Relaxed structures from a DFT study of these cases:
- (ethylcyclopentadienyl)(pyrrolyl)ruthenium adsorbed on a full inhibitor layer of (dimethylamino)trimethylsilane (bound by SiMe3(NMe2) → SiC5H14N* + ½ H2; 1.9 per nm²) on bare Ru(0001)
- the reaction Ru(EtCp)(NC4H4) → Ru(EtCp)* + NC4H4* (Ru(EtCp)(NC4H4) = (ethylcyclopentadienyl)(pyrrolyl)ruthenium) at a full inhibitor layer of (dimethylamino)trimethylsilane (bound by SiMe3(NMe2) → SiC5H14N* + ½ H2; 1.9 per nm²) on bare Ru(0001)
- the reaction Ru(EtCp)(NC4H4) → C11H12NRu* + H* (by C-H scission; Ru(EtCp)(NC4H4) = (ethylcyclopentadienyl)(pyrrolyl)ruthenium) at a full inhibitor layer of (dimethylamino)trimethylsilane (bound by SiMe3(NMe2) → SiC5H14N* + ½ H2; 1.9 per nm²) on bare Ru(0001)
- the reaction [C5H14NSi]* + Ru(EtCp)(NC4H4) → EtCp* + [C5H14NSi]Ru(NC4H4)* (Ru(EtCp)(NC4H4) = (ethylcyclopentadienyl)(pyrrolyl)ruthenium) at a full inhibitor layer of (dimethylamino)trimethylsilane (bound by SiMe3(NMe2) → SiC5H14N* + ½ H2; 1.9 per nm²) on bare Ru(0001)
- (ethylcyclopentadienyl)(pyrrolyl)ruthenium adsorbed on a full inhibitor layer of (dimethylamino)trimethylsilane (bound by SiMe3(NMe2) → SiC5H14N* + ½ H2; 1.9 per nm²), less one molecule per cell, on bare Ru(0001)
- the reaction Ru(EtCp)(NC4H4) → Ru(EtCp)* + NC4H4* (Ru(EtCp)(NC4H4) = (ethylcyclopentadienyl)(pyrrolyl)ruthenium) at a full inhibitor layer of (dimethylamino)trimethylsilane (bound by SiMe3(NMe2) → SiC5H14N* + ½ H2; 1.9 per nm²), less one molecule per cell, on bare Ru(0001)

They can include metastable forms and reference structures, such as a clean host or a free molecule. Learned potentials proposed many of the starting structures, and made any amorphous part.

A slab (C21H41N3Ru101Si2), relaxed in r2SCAN+rVV10 with the first 50 atoms held:
168
Lattice="13.485 0 0 -6.7425 11.6784 0 0 0 25" pbc="T T F"
Ru 0 1.557 6
Ru 2.697 1.557 6
Ru 5.394 1.557 6
Ru 8.091 1.557 6
Ru 10.788 1.557 6
Ru -1.349 3.893 6
Ru 1.348 3.893 6
Ru 4.045 3.893 6
Ru 6.742 3.893 6
Ru 9.439 3.893 6
Ru -2.697 6.229 6
Ru 0 6.229 6
Ru 2.697 6.229 6
Ru 5.394 6.229 6
Ru 8.091 6.229 6
Ru -4.046 8.564 6
Ru -1.349 8.564 6
Ru 1.348 8.564 6
Ru 4.045 8.564 6
Ru 6.742 8.564 6
Ru -5.394 10.9 6
Ru -2.697 10.9 6
Ru 0 10.9 6
Ru 2.697 10.9 6
Ru 5.394 10.9 6
Ru 1.348 0.779 8.126
Ru 4.045 0.779 8.126
Ru 6.742 0.779 8.126
Ru 9.439 0.779 8.126
Ru 12.136 0.779 8.126
Ru 0 3.114 8.126
Ru 2.697 3.114 8.126
Ru 5.394 3.114 8.126
Ru 8.091 3.114 8.126
Ru 10.788 3.114 8.126
Ru -1.349 5.45 8.126
Ru 1.348 5.45 8.126
Ru 4.045 5.45 8.126
Ru 6.742 5.45 8.126
Ru 9.439 5.45 8.126
Ru -2.697 7.786 8.126
Ru 0 7.786 8.126
Ru 2.697 7.786 8.126
Ru 5.394 7.786 8.126
Ru 8.091 7.786 8.126
Ru -4.046 10.121 8.126
Ru -1.349 10.121 8.126
Ru 1.348 10.121 8.126
Ru 4.045 10.121 8.126
Ru 6.742 10.121 8.126
Ru 0.001 1.566 10.248
Ru 2.695 1.563 10.245
Ru 5.398 1.559 10.24
Ru 9.432 3.886 10.248
Ru 0.003 6.216 10.248
Ru -4.036 8.56 10.243
Ru 4.033 8.563 10.248
Ru 6.721 8.569 10.234
Ru -5.398 10.916 10.243
Ru -2.684 10.896 10.239
Ru 5.386 10.904 10.242
Ru 8.092 1.564 10.263
Ru 10.78 1.554 10.253
Ru -1.344 3.889 10.26
Ru 1.346 3.891 10.262
Ru 4.049 3.9 10.258
Ru 6.758 3.904 10.261
Ru -2.709 6.229 10.253
Ru 2.693 6.226 10.256
Ru 5.401 6.228 10.253
Ru 8.087 6.226 10.253
Ru -1.349 8.557 10.252
Ru 1.344 8.567 10.263
Ru 0.002 10.886 10.272
Ru 2.686 10.888 10.262
Ru 1.338 0.747 12.326
Ru 4.043 0.782 12.274
Ru 6.738 0.78 12.28
Ru 9.475 0.762 12.296
Ru 12.103 0.766 12.277
Ru 2.721 3.125 12.303
Ru 5.375 3.141 12.278
Ru 10.779 3.124 12.292
Ru -1.366 5.447 12.284
Ru 1.368 5.458 12.294
Ru 4.052 5.464 12.303
Ru -0.013 7.743 12.304
Ru 2.709 7.748 12.291
Ru -2.726 7.759 12.317
Ru 5.375 7.795 12.302
Ru 8.073 7.953 12.308
Ru -4.054 10.12 12.276
Ru -1.383 10.135 12.332
Ru 4.081 10.128 12.288
Ru 6.73 10.107 12.289
Ru 0 3.104 12.395
Ru 8.074 3.084 12.39
Ru 6.679 5.435 12.367
Ru 9.537 5.379 12.39
Ru 1.357 10.1 12.384
Ru 8.309 6.478 14.142
C 1.215 0.276 14.41
H 5.528 2.666 14.412
N 7.689 2.813 14.438
H 0.185 7.285 14.422
C -1.587 10.507 14.428
H 9.428 0.084 14.613
H 3.132 3.35 14.55
N 1.417 10.066 14.648
N -0.017 3.036 14.694
H 11.387 3.293 14.656
H 2.326 8.14 14.74
H -6.414 11.356 14.675
H -1.585 11.573 14.706
H 11.904 1.599 14.848
H -2.533 10.08 14.798
H -4.648 11.386 14.755
H 7.699 0.434 14.922
H 1.154 4.803 14.854
H -0.603 5.047 14.904
H 5.161 7.791 14.929
H 3.443 9.515 14.85
C 6.45 2.597 14.992
H 4.836 5.289 15.043
C -1.362 2.632 15.139
C 1.77 11.417 15.122
C 0.211 4.393 15.231
H -1.373 7.43 15.233
C 2.456 9.147 15.154
Si 1.213 1.862 15.35
H 9.634 2.862 15.272
C -0.336 7.772 15.274
Si -0.224 9.635 15.314
C 2.864 2.723 15.419
H 3.649 1.968 15.517
C 8.585 2.728 15.462
H 7.7 9.048 15.579
H 3.509 6.17 15.804
C 5.402 7.219 15.839
C 7.878 8.005 15.797
C 4.576 5.945 15.881
C 6.88 6.995 15.901
C 9.152 7.402 16.012
H -3.385 7.918 15.995
H -1.472 2.734 16.227
C 7.551 5.76 16.162
H 0.139 7.345 16.165
H 1.973 11.418 16.199
H 2.92 3.382 16.292
H 0.231 4.389 16.332
H 7.074 4.8 16.279
C 8.949 6.011 16.251
H 2.432 9.087 16.252
C 6.557 2.378 16.358
H 9.712 5.274 16.444
C 7.935 2.46 16.657
H 5.125 7.871 16.679
H 4.746 5.387 16.806
H 5.741 2.207 17.044
C 0.742 1.527 17.142
C -0.228 10.135 17.126
H -0.155 0.911 17.232
H -0.231 11.221 17.243
H 1.563 0.968 17.601
H 8.399 2.351 17.626
H -1.146 9.751 17.582
H 0.597 2.433 17.737
H 0.611 9.729 17.699
